Relaxed surfaces of Sr4Hf3O10 (I4/mmm)

Miller indices refer to the conventional cell with roughly a = 4.1 Å, c = 28.9 Å. A slab's termination, or an adsorbate's site, needn't be the most stable one. Unless it was free, the lattice is the bulk crystal's, which may come from another functional.

A (001) slab (3 Hf, 10 O and 4 Sr atoms), relaxed in r2SCAN+rVV10:
17
Lattice="4.1011 0 0 0 4.1011 0 0 0 27.7924" pbc="T T F"
O 0 0 7.713
Sr 2.051 2.051 7.99
Hf 0 0 9.737
O 2.051 0 9.79
O 0 2.051 9.79
O 0 0 11.84
Sr 2.051 2.051 11.887
Hf 0 0 13.896
O 2.051 0 13.896
O 0 2.051 13.896
Sr 2.051 2.051 15.906
O 0 0 15.952
O 2.051 0 18.003
O 0 2.051 18.003
Hf 0 0 18.056
Sr 2.051 2.051 19.803
O 0 0 20.079

A (101) slab (18 Hf, 60 O and 24 Sr atoms), relaxed in r2SCAN+rVV10 with the first 36 atoms held:
102
Lattice="8.2022 0 0 -2.0506 14.668 0 0 0 27.5825" pbc="T T F"
Sr 0 11.802 11.761
Sr 4.101 11.802 11.761
O 2.051 13.808 12.044
O 6.152 13.808 12.044
Sr 2.051 1.146 12.327
Sr 6.152 1.146 12.327
O 0 3.19 12.616
O 4.101 3.19 12.616
Sr 2.051 5.014 12.873
Sr 6.152 5.014 12.873
O 2.051 7.386 13.208
O 6.152 7.386 13.208
Hf 2.051 9.428 13.497
Hf 6.152 9.428 13.497
O 0 9.471 13.503
O 4.101 9.471 13.503
O 2.051 11.486 13.787
O 6.152 11.486 13.787
O 0 13.521 14.074
Hf 2.051 13.521 14.074
O 4.101 13.521 14.074
Hf 6.152 13.521 14.074
O 0 0.889 14.362
O 4.101 0.889 14.362
O 2.051 2.903 14.646
O 6.152 2.903 14.646
Hf 0 2.947 14.652
Hf 4.101 2.947 14.652
O 0 4.989 14.941
O 4.101 4.989 14.941
Sr 0 7.36 15.276
Sr 4.101 7.36 15.276
O 2.051 9.185 15.533
O 6.152 9.185 15.533
Sr 0 11.229 15.822
Sr 4.101 11.229 15.822
Sr -0.018 12.636 8.017
O -1.695 14.511 8.023
O 1.78 14.635 8.057
Sr 2.028 1.578 8.485
Sr 6.003 1.573 8.464
O 4.272 3.747 8.532
O -0.06 3.997 8.573
Sr 6.136 5.483 8.926
O -0.012 10.015 8.873
Sr 1.99 5.55 9.122
O 2.027 7.922 9.53
Hf 2.015 9.924 9.497
Hf 6.181 9.898 9.513
O 4.099 10.053 9.486
O 6.15 7.871 9.581
O 1.748 12.023 9.641
O 6.429 12.008 9.66
Hf 6.103 14.053 9.94
O 4.091 13.88 10.034
Hf 2.071 14.05 9.968
O -0.007 14.318 10.222
O 7.841 1.459 10.261
O 4.443 1.438 10.379
O 2.046 3.159 10.506
Hf -0.026 3.475 10.545
Hf 4.104 3.467 10.546
O 6.149 3.783 10.694
O 3.823 5.506 10.865
O 0.288 5.501 10.987
Sr 4.069 7.847 11.195
Sr 0.019 7.828 11.297
O 1.885 9.893 11.439
O 6.322 9.89 11.448
O 2.307 13.177 16.151
O 5.892 13.181 16.15
Sr 6.151 0.67 16.364
Sr 2.051 0.678 16.576
O -0.036 2.548 16.677
O 4.14 2.489 16.661
Sr 2.037 4.503 16.928
Sr 6.163 4.506 16.921
O 2.01 6.852 17.161
O 6.194 6.853 17.166
O 4.102 8.918 17.407
O 0.001 8.898 17.476
Hf 2.023 8.893 17.616
Hf 6.181 8.897 17.617
O 2.203 10.958 17.943
O 6.001 10.964 17.937
O -0.002 12.953 17.917
Hf 2.08 13.023 18.071
Hf 6.12 13.032 18.07
O 4.108 0.346 18.304
O -0.01 0.363 18.29
O 4.09 4.449 18.54
Hf 4.118 2.446 18.612
Hf -0.015 2.469 18.626
O 0.012 4.496 18.622
O 2.049 2.358 18.713
O 4.102 12.828 18.674
O 6.154 2.4 18.811
Sr 4.102 6.791 19.013
Sr 0.003 6.866 19.093
O 2.287 8.371 19.538
O 5.913 8.38 19.539
Sr 4.103 10.367 19.511

A (110) slab (12 Hf, 40 O and 16 Sr atoms), relaxed in r2SCAN+rVV10 with the first 28 atoms held:
68
Lattice="5.7999 0 0 -2.8999 14.524 0 0 0 26.9997" pbc="T T F"
Hf 2.9 0 12.05
Sr 0 2.026 12.05
O 2.9 2.056 12.05
Hf 2.9 4.134 12.05
Sr 0 5.933 12.05
O 2.9 6.196 12.05
O 0 8.328 12.05
Sr 2.9 8.591 12.05
Hf 0 10.39 12.05
O 0 12.468 12.05
Sr 2.9 12.498 12.05
O 1.45 0 13.5
O 4.35 0 13.5
O 1.45 4.09 13.5
O 4.35 4.09 13.5
O -1.45 10.434 13.5
O 1.45 10.434 13.5
Hf 0 0 14.95
Sr 2.9 2.026 14.95
O 0 2.056 14.95
Hf 0 4.134 14.95
Sr 2.9 5.933 14.95
O 0 6.196 14.95
O 2.9 8.328 14.95
Sr 0 8.591 14.95
Hf 2.9 10.39 14.95
Sr 0 12.498 14.95
O 2.9 12.468 14.95
O 1.907 0 8.246
O 1.922 4.112 8.223
O -0.978 10.412 8.223
O -0.245 2.03 8.938
O 2.655 12.494 8.938
Hf 0.208 0 9.141
Sr 3.018 2.027 9.181
Hf 0.236 4.072 9.164
Sr 3.072 6.001 9.229
O -0.179 6.072 9.238
Sr 0.172 8.523 9.229
O 2.721 8.452 9.238
Hf 3.135 10.452 9.164
Sr 0.118 12.497 9.181
O 4.152 0 10.405
O 4.162 4.048 10.43
O 1.262 10.476 10.43
O 1.125 0 10.868
O 1.17 3.982 10.866
O -1.73 10.542 10.866
O 4.025 0 16.131
O 4.07 3.982 16.133
O 1.17 10.542 16.133
O 1.252 0 16.595
O 1.262 4.048 16.57
O -1.637 10.476 16.57
Sr 0.118 2.027 17.818
Hf 3.135 4.072 17.836
Sr 0.172 6.001 17.77
O 2.721 6.072 17.762
O -0.179 8.452 17.762
Sr 3.072 8.523 17.77
Hf 0.236 10.452 17.836
Sr 3.018 12.497 17.818
Hf 3.108 0 17.858
O 2.655 2.03 18.062
O -0.245 12.494 18.062
O 4.807 0 18.754
O 4.821 4.112 18.776
O 1.922 10.412 18.776

A (101) slab (18 Hf, 60 O and 24 Sr atoms), relaxed in r2SCAN+rVV10 with the first 36 atoms held:
102
Lattice="8.2022 0 0 -2.0506 14.668 0 0 0 27.5825" pbc="T T F"
O 2.051 14.381 11.761
O 6.152 14.381 11.761
Sr 2.051 1.719 12.044
Sr 6.152 1.719 12.044
O 0 3.763 12.333
O 4.101 3.763 12.333
Sr 2.051 5.588 12.59
Sr 6.152 5.588 12.59
O 2.051 7.959 12.925
O 6.152 7.959 12.925
O 0 10.045 13.219
Hf 2.051 10.001 13.213
O 4.101 10.045 13.219
Hf 6.152 10.001 13.213
O 2.051 12.059 13.504
O 6.152 12.059 13.504
O 0 14.095 13.791
Hf 2.051 14.095 13.791
O 4.101 14.095 13.791
Hf 6.152 14.095 13.791
O 0 1.462 14.079
O 4.101 1.462 14.079
Hf 0 3.52 14.369
O 2.051 3.477 14.363
Hf 4.101 3.52 14.369
O 6.152 3.477 14.363
O 0 5.562 14.657
O 4.101 5.562 14.657
Sr 0 7.934 14.992
Sr 4.101 7.934 14.992
O 2.051 9.758 15.25
O 6.152 9.758 15.25
Sr 0 11.802 15.538
Sr 4.101 11.802 15.538
O 2.051 13.808 15.822
O 6.152 13.808 15.822
O 0.002 0.798 7.806
Sr 1.799 2.308 8.307
Sr 6.406 2.307 8.307
O -0.004 4.296 8.278
O 4.103 4.752 8.304
Sr 6.148 6.148 8.786
Sr 2.064 6.159 8.804
O -0.002 10.541 9.109
O 4.102 10.568 9.121
Hf 6.15 10.508 9.246
O 2.062 8.483 9.279
O 6.14 8.465 9.287
Hf 2.052 10.52 9.259
O 2.036 12.633 9.434
O 4.111 2.025 9.499
O 6.162 12.573 9.567
Hf 6.152 14.592 9.59
O 2.078 0.179 9.799
O 6.123 0.152 9.794
Hf 2.05 14.564 9.827
O -0.017 2.028 10.181
Hf 4.1 4.07 10.206
O 2.06 3.967 10.324
O 6.141 4.001 10.33
Hf 0.001 4.072 10.322
O 0.016 6.113 10.607
O 4.076 6.078 10.724
Sr -0.001 8.493 10.922
Sr 4.102 8.468 10.936
O 6.157 10.425 11.2
O 2.043 10.462 11.196
Sr -0.096 12.379 11.439
Sr 4.201 12.38 11.434
Sr 2.147 1.142 16.143
Sr 6.052 1.141 16.149
O 0.007 3.059 16.386
O 4.096 3.097 16.383
Sr 6.151 5.053 16.647
Sr 2.051 5.029 16.661
O 6.177 7.443 16.859
O 2.035 7.408 16.975
Hf 2.05 9.45 17.26
O 4.112 9.52 17.253
O -0.01 9.554 17.258
Hf 6.153 9.452 17.376
O 2.067 11.493 17.401
O -0.027 13.343 17.784
O 4.129 13.369 17.789
Hf 6.153 13.626 17.756
O 4.09 0.948 18.015
Hf 2.05 13.598 17.992
O 0.014 0.888 18.148
O 6.142 11.497 18.083
Hf -0.001 3.001 18.324
Hf 4.103 3.013 18.337
O -0.011 5.039 18.304
O 4.113 5.057 18.296
O 2.052 2.98 18.473
O 6.151 2.954 18.462
Sr -0.013 7.362 18.779
Sr 4.105 7.374 18.797
O 6.15 8.769 19.278
O 2.055 9.225 19.304
Sr 0.251 11.213 19.275
Sr 3.847 11.215 19.275
O 2.048 12.723 19.777

A (001) slab (6 Hf, 20 O and 8 Sr atoms), relaxed in r2SCAN+rVV10 with the first 20 atoms held:
34
Lattice="4.1011 0 0 0 4.1011 0 0 0 42.3164" pbc="T T F"
Hf 0 0 13.896
O 2.051 0 13.896
O 0 2.051 13.896
Sr 2.051 2.051 15.922
O 0 0 15.952
Hf 0 0 18.03
O 2.051 0 17.986
O 0 2.051 17.986
Sr 2.051 2.051 19.829
O 0 0 20.092
O 2.051 2.051 22.224
Sr 0 0 22.488
O 2.051 0 24.33
O 0 2.051 24.33
Hf 2.051 2.051 24.286
Sr 0 0 26.394
O 2.051 2.051 26.364
O 2.051 0 28.42
O 0 2.051 28.42
Hf 2.051 2.051 28.42
O 0 0 7.713
Sr 2.051 2.051 7.99
Hf 0 0 9.737
O 2.051 0 9.79
O 0 2.051 9.79
O 0 0 11.84
Sr 2.051 2.051 11.887
Sr 0 0 30.43
O 2.051 2.051 30.476
O 2.051 0 32.527
O 0 2.051 32.527
Hf 2.051 2.051 32.58
Sr 0 0 34.327
O 2.051 2.051 34.603

A (001) slab with HfSr2O4 beyond the crystal's formula (4 Hf, 14 O and 6 Sr atoms), relaxed in r2SCAN+rVV10:
24
Lattice="4.1011 0 0 0 4.1011 0 0 0 34.036" pbc="T T F"
O 0 0 7.681
Sr 2.051 2.051 7.951
Hf 0 0 9.708
O 2.051 0 9.756
O 0 2.051 9.756
O 0 0 11.808
Sr 2.051 2.051 11.827
O 2.051 0 13.844
O 0 2.051 13.844
Hf 0 0 13.881
Sr 2.051 2.051 15.694
O 0 0 15.95
O 2.051 2.051 18.086
Sr 0 0 18.342
O 2.051 0 20.192
O 0 2.051 20.192
Hf 2.051 2.051 20.155
Sr 0 0 22.209
O 2.051 2.051 22.228
O 2.051 0 24.28
O 0 2.051 24.28
Hf 2.051 2.051 24.328
Sr 0 0 26.085
O 2.051 2.051 26.355

A (001) slab with Hf2Sr4O8 beyond the crystal's formula (5 Hf, 18 O and 8 Sr atoms), relaxed in r2SCAN+rVV10:
31
Lattice="4.1011 0 0 0 4.1011 0 0 0 40.3959" pbc="T T F"
O 2.051 2.051 7.692
Sr 0 0 7.923
O 2.051 0 9.747
O 0 2.051 9.747
Hf 2.051 2.051 9.739
Sr 0 0 11.631
O 2.051 2.051 11.853
O 0 0 14.003
Sr 2.051 2.051 14.254
Hf 0 0 16.066
O 2.051 0 16.108
O 0 2.051 16.108
O 0 0 18.142
Sr 2.051 2.051 18.17
Hf 0 0 20.198
O 2.051 0 20.198
O 0 2.051 20.198
Sr 2.051 2.051 22.226
O 0 0 22.253
Hf 0 0 24.33
O 2.051 0 24.288
O 0 2.051 24.288
Sr 2.051 2.051 26.141
O 0 0 26.392
O 2.051 2.051 28.543
Sr 0 0 28.765
O 2.051 0 30.649
O 0 2.051 30.649
Hf 2.051 2.051 30.657
Sr 0 0 32.473
O 2.051 2.051 32.704

A (001) slab with Sr2 beyond the crystal's formula (3 Hf, 10 O and 6 Sr atoms), relaxed in r2SCAN+rVV10:
19
Lattice="4.1011 0 0 0 4.1011 0 0 0 32.5828" pbc="T T F"
Sr 0 0 7.7
O 0 0 10.096
Sr 2.051 2.051 10.37
Hf 0 0 12.153
O 2.051 0 12.199
O 0 2.051 12.199
O 0 0 14.236
Sr 2.051 2.051 14.269
Hf 0 0 16.291
O 2.051 0 16.291
O 0 2.051 16.291
O 0 0 18.347
Sr 2.051 2.051 18.314
Hf 0 0 20.43
O 2.051 0 20.384
O 0 2.051 20.384
Sr 2.051 2.051 22.213
O 0 0 22.487
Sr 0 0 24.883
